Relaxed point defects in KCsCu2TeS (Pmmn)

Each is one defect in a periodic cell, named by the atoms that it adds and removes. Nearby atoms may have rearranged, and its site needn't be the most stable one. Unless it was free, the lattice is the bulk crystal's, which may come from another functional.

Ni in place of one Cu atom (Cs8Cu15K8NiS8Te8, charge +1, atomic moments summing to 1.8 μB), loosely relaxed in r2SCAN:
48
Lattice="0 10.5583 0 -10.1301 5.2791 0 0 0 15.3798" pbc="T T T"
K -8.865 11.878 1.739
K -3.803 11.875 1.746
Te -6.336 3.968 1.826
Te -1.269 3.954 1.83
K -8.872 6.597 1.796
K -3.804 6.598 1.777
Te -6.34 9.236 1.826
Te -1.268 9.239 1.834
Cu -5.056 3.956 3.917
Cu -2.551 3.952 3.92
Cu -10.124 9.241 3.92
Cu -7.617 9.246 3.917
Cu -5.058 9.237 3.917
Cu -2.55 9.23 3.922
Cu -10.12 14.506 3.921
Cu -7.613 14.516 3.918
S -3.805 3.961 5.666
S -8.868 9.238 5.665
S -3.808 9.231 5.666
S -8.864 14.52 5.666
Cs -1.267 1.316 6.102
Cs -6.336 6.6 6.094
Cs -1.27 6.593 6.118
Cs -6.33 11.879 6.12
Cs -3.79 3.939 9.186
Cs -8.888 9.299 9.174
Cs -3.782 9.253 9.177
Cs -8.9 14.461 9.17
S -1.226 1.324 9.699
S -6.354 6.606 9.736
S -1.317 6.592 9.72
S -6.314 11.88 9.722
Cu -2.48 1.317 11.445
Cu -10.108 6.6 11.437
Ni -7.582 6.596 11.461
Cu -5.108 6.598 11.491
Cu -2.556 6.605 11.47
Cu -0.04 6.603 11.45
Cu -7.578 11.886 11.458
Cu -5.05 11.872 11.457
Te -8.852 6.592 13.538
Te -8.883 11.883 13.528
Te -3.741 11.877 13.527
Te -3.857 6.593 13.555
K -6.297 3.886 13.7
K -1.285 3.986 13.699
K -1.294 9.208 13.709
K -6.292 9.311 13.7

Ni in place of one Cu atom (Cs8Cu15K8NiS8Te8, charge +3), loosely relaxed in r2SCAN:
48
Lattice="0 10.5583 0 -10.1301 5.2791 0 0 0 15.3798" pbc="T T T"
K -8.865 11.885 1.731
K -3.807 11.88 1.735
Te -6.34 3.966 1.807
Te -1.272 3.96 1.81
K -8.877 6.605 1.768
K -3.806 6.607 1.768
Te -6.347 9.236 1.798
Te -1.261 9.237 1.822
Cu -5.055 3.966 3.886
Cu -2.551 3.955 3.893
Cu -7.62 9.25 3.882
Cu -5.06 9.243 3.878
Cu -2.547 9.24 3.9
Cu -10.127 9.254 3.891
Cu -10.118 14.518 3.906
Cu -7.609 14.523 3.898
S -3.807 3.965 5.624
S -8.868 9.245 5.619
S -3.815 9.235 5.62
S -8.86 14.523 5.634
Cs -1.262 1.329 6.145
Cs -6.334 6.613 6.149
Cs -1.268 6.604 6.166
Cs -6.329 11.889 6.166
Cs -3.803 3.966 9.195
Cs -8.874 9.319 9.198
Cs -3.788 9.277 9.174
Cs -8.892 14.497 9.206
S -1.206 1.358 9.739
S -6.392 6.638 9.773
S -1.344 6.622 9.772
S -6.308 11.906 9.774
Cu -2.439 1.356 11.489
Cu -10.074 6.638 11.463
Ni -7.593 6.639 11.489
Cu -5.159 6.625 11.521
Cu -2.613 6.629 11.488
Cu -0.082 6.62 11.503
Cu -7.582 11.896 11.49
Cu -5.018 11.909 11.477
K -6.323 3.92 13.642
Te -8.812 6.635 13.555
Te -3.871 6.613 13.588
K -6.301 9.325 13.643
Te -8.889 11.905 13.556
Te -3.721 11.908 13.557
K -1.289 4.014 13.671
K -1.297 9.227 13.682

Ni in place of one Cu atom (Cs8Cu15K8NiS8Te8, charge -1), relaxed in r2SCAN:
48
Lattice="0 10.5583 0 -10.1301 5.2791 0 0 0 15.3798" pbc="T T T"
K -8.871 6.597 1.628
K -3.815 6.599 1.697
K -8.86 11.878 1.681
K -3.808 11.877 1.688
Te -6.336 3.96 1.851
Te -1.272 3.962 1.862
Te -6.335 9.249 1.853
Te -1.273 9.231 1.862
Cu -5.058 3.962 3.944
Cu -2.551 3.953 3.95
Cu -10.121 9.222 3.949
Cu -7.614 9.232 3.945
Cu -5.057 9.234 3.945
Cu -7.617 14.527 3.942
Cu -2.553 9.226 3.95
Cu -10.123 14.52 3.95
S -3.807 3.959 5.695
S -8.866 9.23 5.696
S -3.807 9.231 5.698
S -8.865 14.526 5.697
Cs -1.274 1.314 6.21
Cs -6.339 6.601 6.245
Cs -1.246 6.597 6.208
Cs -6.351 11.879 6.189
Cs -3.842 3.98 9.277
Cs -8.84 9.178 9.339
Cs -3.838 9.21 9.299
Cs -8.829 14.579 9.348
S -1.343 1.321 9.699
S -6.328 6.595 9.739
S -1.282 6.598 9.711
S -6.343 11.876 9.702
Cu -10.105 6.598 11.381
Ni -7.601 6.601 11.432
Cu -7.597 11.877 11.45
Cu -2.512 1.317 11.496
Cu -5.121 6.601 11.527
Cu -2.555 6.6 11.45
Cu -0.037 6.608 11.459
Cu -5.087 11.878 11.451
K -6.391 4.053 13.541
Te -8.893 6.602 13.525
K -6.4 9.146 13.539
Te -8.873 11.882 13.536
K -1.247 3.918 13.633
Te -3.754 6.599 13.574
K -1.248 9.275 13.627
Te -3.85 11.877 13.553

Ni in place of one Cu atom (Cs8Cu15K8NiS8Te8, atomic moments summing to 0.9 μB), loosely relaxed in r2SCAN:
48
Lattice="0 10.5583 0 -10.1301 5.2791 0 0 0 15.3798" pbc="T T T"
K -8.869 6.599 1.734
K -3.808 6.598 1.745
K -8.865 11.878 1.72
K -3.809 11.876 1.726
Te -6.34 3.961 1.845
Te -6.339 9.242 1.847
Te -1.27 3.958 1.854
Te -1.271 9.237 1.855
Cu -2.553 3.948 3.937
Cu -5.058 3.962 3.931
Cu -10.123 9.225 3.941
Cu -7.616 9.241 3.935
Cu -5.057 9.233 3.932
Cu -2.553 9.229 3.939
Cu -10.124 14.517 3.942
Cu -7.618 14.526 3.933
S -3.809 3.961 5.683
S -8.866 9.231 5.687
S -3.809 9.228 5.685
S -8.866 14.525 5.686
Cs -1.279 1.316 6.158
Cs -6.337 6.6 6.156
Cs -1.261 6.595 6.163
Cs -6.341 11.88 6.154
Cs -3.813 3.96 9.248
Cs -8.896 9.251 9.246
Cs -3.801 9.239 9.252
Cs -8.894 14.51 9.251
S -1.304 1.326 9.698
S -6.337 6.587 9.749
S -1.289 6.597 9.718
S -6.344 11.876 9.714
Cu -0.007 1.321 11.415
Cu -2.524 1.319 11.465
Ni -7.596 6.599 11.459
Cu -5.097 6.606 11.514
Cu -2.54 6.601 11.467
Cu -0.031 6.605 11.462
Cu -7.597 11.879 11.461
Cu -5.089 11.879 11.461
Te -8.896 6.599 13.538
Te -8.879 11.884 13.543
Te -3.813 11.875 13.545
Te -3.781 6.595 13.572
K -6.325 3.959 13.655
K -1.287 3.954 13.677
K -6.333 9.23 13.652
K -1.291 9.235 13.676
